Relaxed point defects in NiPt3Si4 (Pmn21)

Each is one defect in a periodic cell, named by the atoms that it adds and removes. Nearby atoms may have rearranged, and its site needn't be the most stable one. Unless it was free, the lattice is the bulk crystal's, which may come from another functional.

One interstitial H atom (HNi2Pt6Si8), relaxed in r2SCAN with the lattice free:
17
Lattice="0.102 -0.0284 -5.5495 -0.0008 -5.9117 -0.0308 -7.1744 -0.001 0.1343" pbc="T T T"
Pt -1.881 -3.353 -5.461
Si 0.051 -1.979 -4.729
Si -3.546 -1.976 -4.442
Si -5.234 -5.046 -3.758
Si -1.839 -5.015 -3.674
Pt -7.075 -0.362 -2.802
Pt -1.663 -2.66 -2.719
Pt -5.189 -2.644 -2.733
Ni -3.507 -0.386 -2.713
Si -3.497 -4.103 -1.84
Si -7.003 -4.049 -1.776
Si -5.372 -1.052 -0.963
Si -1.715 -0.997 -1.001
H -0.96 -4.63 -0.601
Ni -7.053 -5.712 -0.072
Pt -3.608 -5.683 0.018
Pt -5.459 -3.38 0.043
